Relaxed structures: Fdd2 Ba3P4(110) on Pmc21 InGaN2(010) [wurtzite (10-10)]

1 cell of Ba3P4(110) on 4 of InGaN2(010), with [001] along [10-1]; the film is strained by +4.3% and −3.8% in the plane and −0.1% along its normal. The learned potential PET-MAD placed the film on the substrate, for up to three pairs of terminations. DFT then relaxed up to 6 Å on each side of the interface, with the rest of the substrate held and the rest of the film rigid, and the same atoms of each slab alone.

The interface (24 Ba, 32 Ga, 32 In, 64 N and 32 P atoms), relaxed in r2SCAN+rVV10:
184
Lattice="3.3411 5.4497 0 -10.0234 5.4497 0 0 0 60.48" pbc="T T F"
N -3.34 3.218 7.71
N 0.001 3.218 7.71
N -6.681 8.668 7.71
N -3.34 8.668 7.71
In -6.683 5.247 7.936
In -3.342 5.247 7.936
In -0.001 5.247 7.936
In -6.683 10.696 7.936
Ga -1.669 2.714 8.548
Ga -8.351 8.164 8.548
Ga -5.01 8.164 8.548
Ga -1.669 8.164 8.548
N -8.354 6.226 8.75
N -5.013 6.226 8.75
N -1.672 6.226 8.75
N 1.67 6.226 8.75
N -5.012 3.503 10.402
N -1.671 3.503 10.402
N 1.67 3.503 10.402
N -5.012 8.953 10.402
Ga -8.353 5.433 10.573
Ga -5.011 5.433 10.573
Ga -1.67 5.433 10.573
Ga 1.671 5.433 10.573
N 0 0.566 11.426
N -6.682 6.016 11.426
N -3.341 6.016 11.426
N 0 6.016 11.426
In -3.341 2.741 11.471
In 0 2.741 11.471
In -6.682 8.19 11.471
In -3.341 8.19 11.471
In -6.682 5.448 13.507
In -3.341 5.448 13.507
In 0 5.448 13.507
In 3.341 5.449 13.507
N -3.341 3.278 13.573
N 0 3.278 13.573
N -6.682 8.728 13.573
N -3.341 8.728 13.573
Ga -1.671 2.717 14.482
Ga -8.353 8.167 14.482
Ga -5.012 8.167 14.482
Ga -1.671 8.167 14.482
N -8.353 6.223 14.581
N -5.012 6.223 14.581
N -1.671 6.223 14.581
N 1.671 6.223 14.581
N -5.012 3.499 16.259
N -1.671 3.499 16.259
N 1.671 3.499 16.259
N -5.012 8.948 16.259
Ga -8.353 5.442 16.357
Ga -5.012 5.442 16.357
Ga -1.671 5.442 16.357
Ga 1.671 5.442 16.357
N 0 0.553 17.266
In -3.341 2.724 17.332
In 0 2.724 17.332
N -6.682 6.003 17.266
N -3.341 6.003 17.266
N 0 6.003 17.266
In -6.682 8.173 17.332
In -3.341 8.173 17.332
N -3.341 3.278 19.422
N 0 3.278 19.422
In -6.682 5.448 19.356
In -3.341 5.448 19.356
In 0 5.448 19.356
In 3.341 5.449 19.356
N -6.682 8.728 19.422
N -3.341 8.728 19.422
Ga -1.671 2.717 20.331
Ga -8.353 8.167 20.331
Ga -5.012 8.167 20.331
Ga -1.671 8.167 20.331
N -8.353 6.223 20.429
N -5.012 6.223 20.429
N -1.671 6.223 20.429
N 1.671 6.223 20.429
N -5.012 3.499 22.107
N -1.671 3.499 22.107
N 1.671 3.499 22.107
N -5.012 8.948 22.107
Ga -8.353 5.442 22.206
Ga -5.012 5.442 22.206
Ga -1.671 5.442 22.206
Ga 1.671 5.442 22.206
N 0 0.553 23.115
N -6.682 6.003 23.115
N -3.341 6.003 23.115
N 0 6.003 23.115
In -3.341 2.724 23.181
In 0 2.724 23.181
In -6.682 8.173 23.181
In -3.341 8.173 23.181
In -0.009 0.01 25.202
In -6.689 5.427 25.187
In -0.004 5.446 25.202
In -3.324 5.453 25.208
N -6.688 8.739 25.248
N -3.32 3.283 25.288
N 0.025 3.277 25.279
N -3.311 8.709 25.268
Ga -5.021 8.167 26.117
Ga -1.631 2.709 26.18
N -8.338 6.236 26.239
Ga -8.327 8.171 26.198
Ga -1.644 8.156 26.183
N -5.031 6.218 26.272
N -1.662 6.223 26.296
N 1.655 6.217 26.271
N -5.001 8.96 27.835
N -4.961 3.498 28.016
N -1.578 3.504 27.959
N 1.734 3.487 28.003
Ga -8.445 5.449 27.995
Ga -4.946 5.444 28.011
Ga -1.637 5.451 28.098
Ga 1.65 5.45 28.073
N -0.032 0.56 28.897
In -3.373 8.127 28.943
In -3.207 2.63 28.954
N -3.312 5.983 28.987
In 0.08 2.717 29.103
N -6.777 5.97 29.061
N -0.001 5.975 29.068
In -6.563 8.254 29.123
P -7.447 5.672 30.701
Ba -4.613 4.957 31.048
P -4.453 9.003 31.111
Ba 2.796 5.549 31.398
P 0.056 3.216 31.671
Ba -1.166 6.088 31.708
P -2.179 2.933 31.871
Ba -6.842 7.511 33.18
P -3.263 3.768 33.639
P -3.837 5.905 33.789
P -8.895 5.235 34.089
Ba -6.308 3.6 34.816
Ba -0.694 2.279 35.006
P -7.963 6.266 35.804
P 0.275 5.379 36.086
Ba -6.907 9.393 36.689
Ba -2.87 5.345 36.843
P -0.075 3.961 37.786
P -5.35 2.921 37.86
P -4.212 8.048 37.869
Ba -2.463 1.549 38.742
Ba -6.64 5.627 38.723
P -9.682 5.363 39.589
P -5.535 8.747 39.571
P -1.248 4.6 39.656
Ba 1.399 3.053 40.606
Ba -2.946 7.225 40.753
P -0.263 5.634 41.37
P -5.389 4.826 41.83
Ba -2.547 3.389 42.433
Ba -8.534 4.791 42.587
P -5.739 3.407 43.53
P 0.148 2.045 43.613
P -7.672 7.817 43.604
Ba 1.061 5.073 44.467
Ba -4.785 6.445 44.486
P -1.175 2.744 45.315
P -1.981 4.809 45.333
P -6.912 4.046 45.4
Ba -4.265 2.499 46.35
Ba -8.61 6.671 46.497
P -5.927 5.081 47.114
P 2.312 4.272 47.574
Ba -4.888 8.327 48.183
Ba -0.818 4.201 48.324
P -8.075 8.289 49.266
P -2.202 6.905 49.394
P -3.331 1.878 49.485
Ba -4.784 4.587 49.956
Ba -0.406 0.388 50.337
P 0.69 3.386 51.121
P -7.659 4.197 51.117
P -3.483 7.603 51.145
Ba -0.88 5.956 52.14
Ba -6.647 7.47 52.081
P 1.649 4.392 52.818

The strained slab of Fdd2 Ba3P4(110) alone (24 Ba and 32 P atoms), relaxed in r2SCAN+rVV10:
56
Lattice="3.3411 5.4497 0 -10.0234 5.4497 0 0 0 35.84" pbc="T T F"
P -7.412 5.766 6.718
Ba -0.356 0.44 7.382
Ba -4.695 4.573 7.362
P -1.914 3.165 8.31
P 0.299 3.395 8.368
P -7.783 4.372 8.362
Ba -6.826 7.509 9.252
Ba -0.762 6.041 9.51
P -3.183 3.815 10.089
P -3.899 5.926 10.054
P -8.889 5.085 10.252
Ba -6.279 3.592 11.176
Ba -0.579 2.259 11.28
P -7.939 6.188 11.99
P 0.299 5.304 12.389
Ba -6.883 9.317 12.992
Ba -2.846 5.27 13.146
P -0.051 3.886 14.088
P -4.188 7.973 14.172
P -1.985 8.295 14.163
Ba -2.438 1.474 15.045
Ba -6.616 5.552 15.025
P -9.658 5.287 15.892
P -5.511 8.672 15.874
P -1.224 4.525 15.959
Ba 1.423 2.978 16.908
Ba -2.922 7.149 17.055
P -0.239 5.559 17.672
P -5.365 4.75 18.133
Ba -2.523 3.314 18.735
Ba -8.509 4.716 18.89
P -5.715 3.332 19.832
P 0.172 1.969 19.916
P -7.648 7.741 19.907
Ba 1.085 4.998 20.769
Ba -4.761 6.37 20.789
P -1.151 2.668 21.617
P -1.957 4.733 21.636
P -6.887 3.971 21.703
Ba -4.241 2.424 22.652
Ba -8.585 6.596 22.799
P -5.903 5.005 23.416
P 2.336 4.196 23.877
Ba -4.864 8.252 24.485
Ba -0.793 4.126 24.626
P -8.051 8.213 25.568
P -2.178 6.83 25.697
P -3.307 1.803 25.788
Ba -4.76 4.512 26.258
Ba -0.381 0.312 26.64
P 0.715 3.311 27.424
P -3.459 7.527 27.448
P -4.293 9.572 27.419
Ba -0.856 5.881 28.443
Ba -6.623 7.395 28.383
P 1.673 4.317 29.121

The interface (24 Ba, 32 Ga, 32 In, 64 N and 32 P atoms), relaxed in r2SCAN+rVV10:
184
Lattice="3.3411 5.4497 0 -10.0234 5.4497 0 0 0 60.48" pbc="T T F"
N -5.012 3.511 7.662
N -1.671 3.511 7.662
N 1.67 3.511 7.662
N -5.012 8.96 7.662
Ga -8.356 5.277 8.028
Ga -5.015 5.277 8.028
Ga -1.673 5.277 8.028
Ga 1.668 5.277 8.028
N -0.003 0.595 8.611
In -3.34 2.744 8.61
In 0.001 2.744 8.61
N -6.685 6.044 8.611
N -3.344 6.044 8.611
N -0.003 6.044 8.611
In -6.681 8.194 8.61
In -3.34 8.194 8.61
N -3.343 3.261 10.773
N -0.001 3.261 10.773
In -6.685 5.421 10.763
In -3.344 5.421 10.763
In -0.003 5.421 10.763
N -6.684 8.711 10.773
N -3.343 8.711 10.773
In -6.685 10.87 10.763
Ga -5.013 2.728 11.675
Ga -1.671 2.728 11.675
Ga 1.67 2.728 11.675
Ga -5.012 8.178 11.675
N -8.355 6.23 11.786
N -5.014 6.23 11.786
N -1.673 6.23 11.786
N 1.668 6.23 11.786
N -5.012 3.499 13.464
N -1.671 3.499 13.464
N 1.671 3.499 13.464
N -5.012 8.948 13.464
Ga -8.353 5.442 13.563
Ga -5.012 5.442 13.563
Ga -1.671 5.442 13.563
Ga 1.671 5.442 13.563
N 0 0.553 14.472
In -3.341 2.724 14.538
In 0 2.724 14.538
N -6.682 6.003 14.472
N -3.341 6.003 14.472
N 0 6.003 14.472
In -6.682 8.173 14.538
In -3.341 8.173 14.538
N -3.341 3.278 16.627
N 0 3.278 16.627
In -6.682 5.448 16.561
In -3.341 5.448 16.561
In 0 5.448 16.561
In 3.341 5.449 16.561
N -6.682 8.728 16.627
N -3.341 8.728 16.627
Ga -1.671 2.717 17.536
Ga -8.353 8.167 17.536
Ga -5.012 8.167 17.536
Ga -1.671 8.167 17.536
N -8.353 6.223 17.635
N -5.012 6.223 17.635
N -1.671 6.223 17.635
N 1.671 6.223 17.635
N -5.012 3.499 19.313
N -1.671 3.499 19.313
N 1.671 3.499 19.313
N -5.012 8.948 19.313
Ga -8.353 5.442 19.412
Ga -5.012 5.442 19.412
Ga -1.671 5.442 19.412
Ga 1.671 5.442 19.412
N 0 0.553 20.32
N -6.682 6.003 20.32
N -3.341 6.003 20.32
N 0 6.003 20.32
In -3.341 2.724 20.386
In 0 2.724 20.386
In -6.682 8.173 20.386
In -3.341 8.173 20.386
In -6.682 5.448 22.41
In -3.341 5.448 22.41
In 0 5.448 22.41
In 3.341 5.449 22.41
N -3.341 3.278 22.476
N 0 3.278 22.476
N -6.682 8.728 22.476
N -3.341 8.728 22.476
Ga -1.671 2.717 23.385
Ga -8.353 8.167 23.385
Ga -5.012 8.167 23.385
Ga -1.671 8.167 23.385
N -8.353 6.223 23.483
N -5.012 6.223 23.483
N -1.671 6.223 23.483
N 1.671 6.223 23.483
N -4.972 3.5 25.16
N -1.683 3.481 25.185
N 1.67 3.498 25.174
Ga -5.026 5.441 25.245
Ga -1.648 5.425 25.241
N -5.039 8.958 25.155
Ga 1.668 5.446 25.263
Ga -8.354 5.453 25.259
N -3.333 5.994 26.086
In -3.334 8.15 26.108
N 0.002 0.534 26.176
In -0.001 2.704 26.229
N -6.686 6.014 26.166
N 0 5.991 26.181
In -3.341 2.701 26.299
In -6.692 8.179 26.257
In -3.304 5.432 28.129
N -3.333 8.739 28.16
In -0.003 0.023 28.282
N 0.007 3.255 28.326
In -6.702 5.446 28.271
In 0.024 5.43 28.293
N -3.374 3.271 28.486
N -6.668 8.737 28.451
Ga -4.905 8.069 28.988
N -4.963 6.205 29.232
Ga -8.403 8.091 29.234
Ga -1.827 8.056 29.197
Ga -1.611 2.636 29.279
N -1.696 6.15 29.328
N -8.341 6.186 29.416
N 1.671 6.182 29.397
P -3.124 8.81 31.227
Ba -3.622 4.852 31.257
Ba -6.363 6.743 31.54
P -1.137 3.202 31.65
P 1.059 3.488 31.584
Ba -0.357 6.404 31.649
Ba 0.101 0.246 31.707
P -2.367 8.453 33.278
P -8.091 8.459 33.551
P -3.213 6.408 33.783
P -7.812 6.351 34.094
Ba -0.959 4.327 34.971
Ba -5.179 8.664 34.983
P -3.403 6.089 35.919
P -1.939 1.548 36.155
Ba -4.781 2.984 36.757
Ba -8.818 7.032 36.912
P -1.589 2.966 37.854
P -7.476 4.329 37.937
P -6.338 9.456 37.928
Ba 0.798 5.378 38.81
Ba -5.048 6.75 38.791
P -6.153 3.63 39.639
P -0.417 2.327 39.724
P -2.005 7.014 39.657
Ba -3.063 3.874 40.674
Ba -8.742 5.152 40.821
P -1.401 1.293 41.438
P -6.299 7.551 41.899
Ba 0.883 3.538 42.501
Ba -3.154 7.586 42.656
P -5.949 8.97 43.598
P -4.016 4.56 43.673
P -1.812 4.883 43.681
Ba -2.725 1.854 44.535
Ba -6.903 5.932 44.554
P 0.317 2.118 45.401
P -0.489 4.184 45.383
P -4.776 8.331 45.468
Ba 2.601 4.428 46.418
Ba -3.078 5.706 46.565
P -5.761 7.296 47.182
P -3.977 2.656 47.642
Ba -6.799 4.05 48.251
Ba -0.847 2.726 48.392
P -3.613 4.088 49.334
P -9.486 5.472 49.462
P 1.667 5.049 49.554
Ba -6.904 7.79 50.024
Ba -1.259 6.54 50.406
P -2.355 3.541 51.189
P -8.205 4.774 51.214
P -4.029 8.179 51.185
Ba -5.04 4.907 52.149
Ba -0.785 0.971 52.208
P -3.313 2.535 52.887
